Relaxed structures from a DFT study of the aqueous cleavage of the Si-N bond of SiF3-N(SiH3)2 (a cluster model of silicon nitride) by HF; 3 further explicit waters

They can include metastable forms and fragments. Learned potentials proposed many of the starting structures.

The reactants' complex (4 F, 13 H, 1 N, 3 O and 3 Si atoms, singlet), relaxed in B3LYP-D4 in a continuum of water:
24
pbc="F F F"
F 1.479 -0.13 -2.383
Si 1.64 0.48 -0.926
F 0.575 1.655 -0.788
F 3.035 1.263 -0.943
N 1.633 -0.663 0.301
Si 1.078 -2.334 0.132
Si 2.203 -0.224 1.92
F -2.555 2.531 0.563
O -2.522 1.628 -2.09
O -1.534 0.48 1.339
O -1.252 -0.595 -1.099
H 2.059 -3.173 0.863
H 1.049 -2.709 -1.296
H -0.248 -2.523 0.757
H 1.332 -0.906 2.904
H 3.604 -0.662 2.115
H 2.108 1.247 2.054
H -2.568 2.095 -1.231
H -1.703 0.151 -1.568
H -1.956 2.185 -2.647
H -2.14 1.673 0.93
H -1.426 -0.046 0.498
H -1.77 -1.385 -1.312
H -2.124 -0.039 1.907

The products' complex (4 F, 13 H, 1 N, 3 O and 3 Si atoms, singlet), relaxed in B3LYP-D4 in a continuum of water:
24
pbc="F F F"
F -3.644 -0.8 0.001
Si -2.611 -0.089 -1.042
F -2.557 -0.704 -2.553
F -3.805 1.004 -1.51
N 0.72 0.545 0.858
Si 0.347 -0.883 1.931
Si 1.289 2.082 1.649
F -1.404 -1.207 -0.571
O 2.499 -0.291 -1.07
O 0.711 -2.061 -2.115
O -1.585 1.129 -0.558
H 0.641 -2.108 1.17
H 1.253 -0.737 3.09
H -1.062 -0.753 2.339
H 0.349 2.351 2.755
H 2.656 1.817 2.135
H 1.248 3.128 0.609
H 1.927 -0.968 -1.514
H -0.092 -1.789 -1.626
H 3.245 -0.788 -0.701
H 1.442 0.245 0.133
H 0.493 -1.927 -3.05
H -1.919 2.034 -0.648
H -0.141 0.77 0.29

An intermediate (4 F, 13 H, 1 N, 3 O and 3 Si atoms, singlet), relaxed in B3LYP-D4 in a continuum of water:
24
pbc="F F F"
F -1.956 1.065 0.155
Si -1.235 0.659 -1.275
F -2.474 -0.464 -1.544
F -1.725 1.514 -2.578
N -0.002 -0.553 -1.354
Si 1.681 -0.102 -1.516
Si -0.464 -2.241 -1.282
F -0.074 1.9 -0.962
O 0.894 0.228 2.576
O 0.799 2.496 1.525
O -1.478 -0.603 2.347
H 2.271 0.402 -0.251
H 2.435 -1.319 -1.906
H 1.883 0.908 -2.581
H -1.349 -2.519 -0.125
H -1.115 -2.727 -2.523
H 0.778 -3.03 -1.088
H -0.069 -0.168 2.479
H 1.504 -0.337 2.068
H 0.894 1.186 2.127
H 0.505 2.359 0.596
H 1.671 2.92 1.465
H -1.532 -1.518 2.023
H -1.84 -0.055 1.623

An intermediate (4 F, 13 H, 1 N, 3 O and 3 Si atoms, singlet), relaxed in B3LYP-D4 in a continuum of water:
24
pbc="F F F"
F 0.293 -0.026 2.32
Si 1.11 -0.524 0.946
F 1.778 -0.925 -0.549
F 2.587 -0.005 1.54
N 0.842 1.338 0.221
Si -0.88 1.889 0.076
Si 1.804 1.66 -1.283
F 1.291 -2.082 1.522
O -0.687 -2.034 -2.135
O -2.441 -1.899 1.681
O -0.528 -0.923 0.215
H -1.693 1.42 1.208
H -1.386 1.421 -1.228
H -0.825 3.37 0.081
H 1.203 0.909 -2.399
H 1.654 3.113 -1.546
H 3.223 1.349 -1.048
H 1.264 1.922 0.957
H -1.602 -2.051 -2.458
H -1.253 -1.3 0.812
H -0.204 -1.499 -2.786
H -2.117 -2.549 2.326
H -0.573 -1.366 -0.692
H -2.86 -1.207 2.218

An intermediate (4 F, 13 H, 1 N, 3 O and 3 Si atoms, singlet), relaxed in B3LYP-D4 in a continuum of water:
24
pbc="F F F"
F -0.295 -1.697 -0.128
Si -1.18 -0.414 -0.581
F -2.735 -0.313 -0.137
F -0.506 0.828 -1.37
N -0.677 0.436 1.086
Si -0.582 -0.693 2.51
Si -1.606 1.951 1.467
F -1.579 -1.162 -2.018
O 0.87 -1.602 -3.402
O 2.013 0.982 0.593
O 2.673 -0.576 -1.558
H 0.72 -1.38 2.469
H -0.691 0.157 3.717
H -1.725 -1.622 2.426
H -2.008 2.589 0.201
H -2.777 1.543 2.268
H -0.7 2.817 2.249
H -0.054 -1.494 -3.111
H 2.007 -0.928 -2.196
H 0.922 -1.131 -4.248
H 2.163 1.9 0.32
H 0.327 0.725 0.912
H 2.245 0.436 -0.201
H 3.175 -1.352 -1.266
